Relaxed surfaces of RuSn2Ba3SrO10 (Cmc21)

Miller indices refer to the conventional cell with roughly a = 5.9 Å, b = 13.4 Å, c = 13.6 Å. A slab's termination, or an adsorbate's site, needn't be the most stable one. Unless it was free, the lattice is the bulk crystal's, which may come from another functional.

A (113) slab (18 Ba, 60 O, 6 Ru, 12 Sn and 6 Sr atoms, net moment 1.4 μB), relaxed in r2SCAN with the first 41 atoms held:
102
Lattice="7.2616 0 0 -0.1433 21.0591 0 0 0 26.6921" pbc="T T F"
Ba 3.924 1.512 11.359
O 6.204 15.114 11.421
O 2.265 6.756 11.465
O 6.346 0.453 11.762
O 2.23 13.175 11.811
Ba 4.666 5.714 11.875
Sn 7.089 16.956 11.941
O 0.058 18.946 11.933
O 3.432 10.717 11.987
Sn 0.956 20.724 12.209
O 5.946 3.255 12.541
O 1.368 1.734 12.579
O 1.644 16.461 12.6
O 2.753 20.005 12.587
O 7.204 7.214 12.946
Sr 3.874 15.446 12.924
Ba 5.853 10.138 12.962
Sr 1.015 4.679 13.123
O 4.915 12.882 13.301
Ru 6.749 1.563 13.356
O 1.148 11.303 13.388
Ru 3.029 12.098 13.351
Ba 5.018 19.491 13.531
Ba 0.223 14.039 13.731
O 6.114 16.86 13.689
Ba 2.244 8.697 13.755
O 4.863 1.38 14.12
O 3.245 4.188 14.069
O 4.508 7.679 14.1
O 0.143 20.921 14.156
Sn 5.062 3.454 14.444
O 6.036 5.193 14.648
Sn 6.306 7.183 14.745
O 2.624 13.458 14.688
Ba 1.408 18.464 14.817
O 7.154 2.649 14.923
O 3.832 11.007 14.88
O 3.83 17.405 15.221
Ba 2.293 1.607 15.333
O 7.119 9.068 15.27
O 4.946 14.839 15.391
Ba 6.281 5.848 8.247
O 1.512 4.476 8.301
Sn 2.467 20.938 8.446
Sn 3.424 3.731 8.687
O 4.781 17.442 8.663
O 2.69 1.893 8.823
O 5.368 3.457 8.797
O 5.874 14.736 8.755
O 3.709 5.858 8.969
O 1.114 7.343 9.116
O 2.595 11.191 9.454
O 4.036 20.491 9.631
Sr 6.157 19.394 9.729
Ru 1.924 5.678 9.832
Ba 1.036 14.428 9.76
Ru 5.339 16.143 9.754
Sr 3.208 8.755 9.884
O 0.081 16.967 9.864
Ba 0.274 2.54 10.021
O 1.111 20.836 10.108
O 3.635 15.419 10.197
Ba 4.649 12.819 10.285
Ba 2.695 18.154 10.446
O 5.537 7.93 10.483
O 2.735 4.026 10.668
O 0.065 5.436 10.653
O 6.977 12.075 10.75
Sn 0.178 7.567 10.985
Sn 1.471 11.285 11.083
O 1.028 9.334 11.323
O 5.074 17.526 11.292
O 1.004 6.654 15.428
Sn 4.657 12.854 15.573
Sn 5.823 16.613 15.676
O 6.477 12.173 15.86
O 5.987 18.762 16.035
O 3.368 20.17 15.998
Ba 3.363 6.042 16.242
Sr 1.417 11.26 16.199
O 0.449 16.291 16.211
Sr 5.852 0.515 16.536
O 4.945 3.22 16.496
O 2.434 8.84 16.519
O 5.999 7.246 16.832
Ru 4.138 18.517 16.869
Ru 0.727 8.109 16.95
Ba 5.005 9.795 16.967
Ba 2.752 15.306 16.972
O 2.145 3.714 17.129
Ba 7.145 4.712 17.162
O 3.507 12.695 17.185
O 4.95 16.88 17.601
O 2.333 18.387 17.715
O 0.681 20.84 17.656
O 3.618 1.217 17.841
O 0.216 9.571 17.879
Sn 2.617 20.496 17.96
O 1.328 6.861 18.076
Sn 3.735 3.212 18.234
Ba 7.011 18.442 18.4
O 4.556 19.744 18.352

A (010) slab (12 Ba, 40 O, 4 Ru, 8 Sn and 4 Sr atoms), relaxed in r2SCAN:
68
Lattice="5.8703 0 0 0 13.5651 0 0 0 30.0852" pbc="T T F"
O 2.935 9.059 7.976
O 0 11.242 7.974
Ba 2.935 11.633 8.229
Ba 0 8.639 8.262
Sn 2.935 8.762 9.95
Sn 0 11.562 9.94
O 1.494 10.193 10.209
O 4.376 10.193 10.209
O 1.537 7.245 10.281
O 4.334 7.245 10.281
O 1.412 13.068 10.294
O 4.458 13.068 10.294
Ba 2.935 1.859 11.264
O 0 1.975 11.299
O 2.935 4.814 11.309
Sr 0 5.008 11.55
Ru 0 0.057 11.664
Ru 2.935 6.694 11.672
Ba 0 8.671 12.144
O 2.935 8.659 12.138
O 0 11.66 12.131
Sr 2.935 11.729 12.08
O 1.357 0.487 13.141
O 4.513 0.487 13.141
O 1.448 3.432 13.181
O 4.422 3.432 13.181
O 1.58 6.271 13.184
O 4.29 6.271 13.184
Sn 0 2.075 13.491
Sn 2.935 4.71 13.581
O 2.935 11.332 14.518
O 0 8.988 14.628
Ba 0 12.016 14.722
Ba 2.935 8.308 14.768
Ba 2.935 1.525 15.319
Ba 0 5.233 15.365
O 0 2.205 15.457
O 2.935 4.548 15.568
Sn 2.935 11.492 16.505
Sn 0 8.858 16.595
O 1.357 7.269 16.944
O 4.513 7.269 16.944
O 1.448 10.214 16.904
O 4.422 10.214 16.904
O 1.58 13.054 16.902
O 4.29 13.054 16.902
Ba 0 1.888 17.942
O 2.935 1.876 17.948
O 0 4.878 17.955
Sr 2.935 4.945 18.007
Ru 0 6.839 18.421
Ru 2.935 13.476 18.414
Sr 0 11.79 18.536
Ba 2.935 8.642 18.821
O 0 8.758 18.786
O 2.935 11.596 18.777
O 1.537 0.463 19.804
O 4.334 0.463 19.804
O 1.412 6.285 19.791
O 4.458 6.285 19.791
O 1.494 3.41 19.877
O 4.376 3.41 19.877
Sn 2.935 1.98 20.136
Sn 0 4.779 20.146
Ba 0 1.856 21.824
Ba 2.935 4.85 21.857
O 2.935 2.277 22.11
O 0 4.459 22.112

A (113) slab (18 Ba, 60 O, 6 Ru, 12 Sn and 6 Sr atoms, net moment 0.8 μB), relaxed in r2SCAN with the first 41 atoms held:
102
Lattice="7.2616 0 0 -0.1433 21.0591 0 0 0 26.6921" pbc="T T F"
Ba 3.924 1.512 11.359
O 6.204 15.114 11.421
O 2.265 6.756 11.465
O 6.346 0.453 11.762
O 2.23 13.175 11.811
Ba 4.666 5.714 11.875
Sn 7.089 16.956 11.941
O 0.058 18.946 11.933
O 3.432 10.717 11.987
Sn 0.956 20.724 12.209
O 5.946 3.255 12.541
O 1.368 1.734 12.579
O 1.644 16.461 12.6
O 2.753 20.005 12.587
O 7.204 7.214 12.946
Sr 3.874 15.446 12.924
Ba 5.853 10.138 12.962
Sr 1.015 4.679 13.123
O 4.915 12.882 13.301
Ru 6.749 1.563 13.356
O 1.148 11.303 13.388
Ru 3.029 12.098 13.351
Ba 5.018 19.491 13.531
Ba 0.223 14.039 13.731
O 6.114 16.86 13.689
Ba 2.244 8.697 13.755
O 4.863 1.38 14.12
O 3.245 4.188 14.069
O 4.508 7.679 14.1
O 0.143 20.921 14.156
Sn 5.062 3.454 14.444
O 6.036 5.193 14.648
Sn 6.306 7.183 14.745
O 2.624 13.458 14.688
Ba 1.408 18.464 14.817
O 7.154 2.649 14.923
O 3.832 11.007 14.88
O 3.83 17.405 15.221
Ba 2.293 1.607 15.333
O 7.119 9.068 15.27
O 4.946 14.839 15.391
O 1.528 4.434 8.304
Ba 6.276 5.856 8.269
Sn 2.442 20.898 8.426
O 5.91 14.681 8.637
Sn 3.441 3.701 8.681
O 5.385 3.429 8.815
O 2.748 1.836 8.852
O 3.719 5.827 8.959
O 1.136 7.318 9.11
O 2.564 11.21 9.463
O 4.029 20.307 9.527
Ba 1.066 14.36 9.677
Ru 1.94 5.658 9.825
Ru 5.37 15.928 9.843
Sr 6.203 19.372 9.784
Sr 3.198 8.768 9.905
O 0.106 16.906 9.885
Ba 0.285 2.56 10.029
O 3.548 15.481 10.005
O 1.119 20.798 10.11
Ba 4.628 12.756 10.256
O 5.557 7.885 10.439
Ba 2.659 18.128 10.521
O 2.748 4 10.663
O 0.085 5.413 10.658
O 6.957 12.063 10.743
Sn 0.195 7.55 10.987
Sn 1.457 11.289 11.118
O 5.059 17.525 11.214
O 1.027 9.327 11.308
O 0.984 6.68 15.467
Sn 4.67 12.844 15.544
Sn 5.815 16.615 15.685
O 6.513 12.225 15.834
O 6.004 18.788 16.015
O 3.462 20.329 16.086
Sr 1.422 11.259 16.177
O 0.451 16.343 16.225
O 4.843 2.845 16.416
Sr 5.991 0.519 16.462
Ba 3.363 6.164 16.477
O 2.433 8.84 16.545
O 5.974 7.301 16.828
Ru 4.166 18.564 16.872
Ru 0.697 8.137 16.954
Ba 4.997 9.834 16.992
Ba 2.768 15.262 16.968
O 2.004 3.588 17.203
O 3.545 12.709 17.181
Ba 6.994 4.808 17.355
O 4.953 16.914 17.594
O 0.804 20.923 17.621
O 2.379 18.474 17.727
O 0.203 9.622 17.862
Sn 2.717 20.582 18.04
Sn 3.694 3.172 18.058
O 1.268 6.897 18.117
Ba 7.058 18.484 18.377
O 4.631 19.753 18.359
O 3.712 1.267 18.56
O 4.649 4.715 18.637

A (011) slab (18 Ba, 60 O, 6 Ru, 12 Sn and 6 Sr atoms), relaxed in r2SCAN with the first 34 atoms held:
102
Lattice="5.8703 0 0 0 18.9862 0 0 0 29.3016" pbc="T T F"
Sn 2.935 1.927 12.646
O 0 17.328 12.985
Ba 2.935 17.293 13.022
O 1.444 0.731 13.247
O 4.426 0.731 13.247
Ba 2.935 12.653 13.177
O 1.338 6.069 13.253
O 4.532 6.069 13.253
Ba 0 3.501 13.525
O 0 11.977 13.48
O 0 8.438 13.6
Ba 2.935 8.4 13.635
O 1.34 14.893 13.929
O 4.531 14.893 13.929
O 2.935 3.184 14.195
Sn 0 0.002 14.442
Ru 0 6.748 14.639
Ru 0 16.255 14.653
Sn 0 13.5 14.769
O 2.935 10.412 15.13
O 1.338 17.626 15.36
O 4.532 17.626 15.36
O 0 1.501 15.725
O 0 5.082 15.651
Sr 2.935 5.18 15.652
Ba 0 10.024 15.753
O 1.34 7.443 16.015
O 4.531 7.443 16.015
O 1.491 12.873 15.952
O 4.38 12.873 15.952
Ba 2.935 0.87 16.1
Sr 2.935 15.209 16.199
O 0 15.208 16.297
Sn 2.935 11.663 16.656
Sn 0 16.483 7.832
O 2.935 12.661 8.241
Ba 0 12.659 8.263
O 1.355 15.049 8.399
O 4.515 15.049 8.399
O 2.935 7.525 8.73
Ba 0 7.93 8.699
O 1.513 1.319 8.917
O 4.357 1.319 8.917
O 2.935 3.765 8.938
Ba 0 3.471 9.027
Ba 2.935 17.983 9.004
O 1.537 10.359 9.288
O 4.333 10.359 9.288
Sn 2.935 14.439 9.436
O 0 17.402 9.652
Ru 2.935 2.107 9.818
Ru 2.935 11.669 9.86
Sn 2.935 8.941 10.069
O 0 5.819 10.293
O 1.603 12.972 10.505
O 4.267 12.972 10.505
Ba 2.935 5.358 10.919
O 2.935 15.82 10.859
O 2.935 0.442 11.047
Sr 0 0.492 10.964
O 1.405 8.237 11.183
O 4.466 8.237 11.183
Ba 0 15.27 11.239
O 1.589 2.859 11.294
O 4.281 2.859 11.294
Sr 0 10.555 11.506
O 2.935 10.58 11.558
Sn 0 6.987 11.921
Sn 0 6.594 17.366
Ba 0 2.985 17.696
O 2.935 3.012 17.721
O 1.58 10.677 17.97
O 4.29 10.677 17.97
Ba 0 17.261 18.012
O 1.456 5.399 18.058
O 4.414 5.399 18.058
O 2.935 13.11 18.242
Ba 0 13.154 18.302
Ba 2.935 8.134 18.36
O 2.935 16.648 18.376
O 1.606 0.577 18.751
O 4.264 0.577 18.751
O 0 7.788 18.987
Sn 2.935 4.621 19.198
Ru 2.935 1.907 19.445
Ru 2.935 11.388 19.485
O 0 15.207 19.775
Sn 2.935 18.101 19.762
Sr 0 10.129 19.937
O 1.548 3.205 20.019
O 4.323 3.205 20.019
O 2.935 9.722 20.305
Ba 2.935 14.52 20.319
O 1.517 12.138 20.405
O 4.353 12.138 20.405
O 2.935 6.03 20.544
Ba 0 5.66 20.608
Sr 0 0.816 20.767
O 1.34 17.601 20.833
O 4.53 17.601 20.833
O 2.935 0.912 21.017
Sn 0 16.21 21.531

A (111) slab (18 Ba, 60 O, 6 Ru, 12 Sn and 6 Sr atoms), relaxed in r2SCAN with the first 50 atoms held:
102
Lattice="7.2616 0 0 2.3728 14.5891 0 0 0 31.851" pbc="T T F"
Sn 2.343 5.492 12.382
O 2.659 10.033 12.451
Ba 7.534 8.478 12.579
Ba 4.666 12.128 12.661
O 1.459 3.624 12.797
Ba 7.133 1.056 12.902
O 7.204 13.956 12.892
O 4.16 5.369 13.197
O 2.136 0.324 13.689
Sr 6.39 4.628 13.963
O 1.369 6.237 13.966
O 4.746 2.102 14.06
Ba 3.924 8.184 14.199
Sr 8.277 11.809 14.251
O 5.946 10.279 14.414
Sn 3.933 0.193 14.491
O 6.346 7.443 15.056
O 8.63 8.958 15.168
Ba 2.739 3.773 15.34
O 3.245 11.824 15.317
O 6.036 12.984 15.349
O 5.948 0.02 15.38
O 7.431 2.55 15.511
Sn 8.361 6.961 15.823
Ru 5.545 1.884 15.926
Ru 6.749 9.175 15.934
Sn 5.062 11.356 15.995
O 3.664 1.201 16.335
O 7.463 5.264 16.423
O 5.14 3.714 16.459
O 2.897 6.507 16.497
Ba 3.481 14.562 16.513
O 4.863 9.377 16.692
O 7.154 10.874 16.798
Sn 7.232 3.516 17.374
O 7.548 8.057 17.444
Ba 5.161 6.502 17.572
Ba 2.293 10.152 17.653
O 6.348 1.648 17.79
O 4.831 11.98 17.885
Ba 7.133 13.669 17.895
O 1.788 3.393 18.189
O 2.136 12.937 18.681
Sr 4.017 2.652 18.956
O 6.257 4.26 18.958
O 2.373 0.126 19.052
Ba 1.552 6.208 19.191
Sr 5.904 9.833 19.243
O 3.573 8.303 19.406
Sn 3.933 12.806 19.484
O 7.403 1.239 8.017
Ba 2.037 3.026 8.119
O 4.319 2.607 8.889
O 7.101 4.041 9.086
Sn 6.185 2.174 9.276
Ba 6.256 10.61 9.373
O 8.357 12.322 9.482
Sr 3.185 14.012 9.557
O 8.725 9.437 10.082
O 3.737 10.919 10.143
Ba 5.167 5.528 10.343
O 5.495 13.385 10.349
O 5.892 0.526 10.469
O 1.176 1.989 10.479
O 2.599 4.54 10.566
O 5.257 8.413 10.599
Sn 3.36 8.957 10.773
Ru 0.664 3.824 10.936
Ru 1.884 11.203 10.932
Sn 7.379 13.41 10.962
O 6.075 3.165 11.307
Ba 3.566 2.104 11.587
O 7.476 5.645 11.573
O 7.275 11.348 11.707
O 2.724 7.368 11.752
O 2.283 12.903 11.814
O 3.967 5.366 20.072
O 6.132 7.031 20.111
O 3.594 10.939 20.112
Ba 0.278 1.635 20.231
O 5.997 12.665 20.282
O 5.048 0.587 20.52
Sn 5.968 4.916 20.844
Ru 4.306 7.168 20.948
O 8.152 9.887 20.913
Ru 5.572 14.516 20.892
Sn 2.824 9.407 21.053
O 2.656 1.745 21.324
O 3.647 13.787 21.301
O 5.201 3.167 21.397
O 7.829 5.083 21.491
Ba 8.318 12.784 21.46
O 2.454 7.455 21.71
O 4.72 8.927 21.769
O 5.069 6.073 22.384
Ba 7.163 7.752 22.394
Ba 2.899 4.336 22.469
Sn 4.979 1.524 22.605
O 6.399 14.261 22.726
O 6.857 1.127 22.982
Sr 1.853 0.66 23.462
O 3.681 2.318 23.876
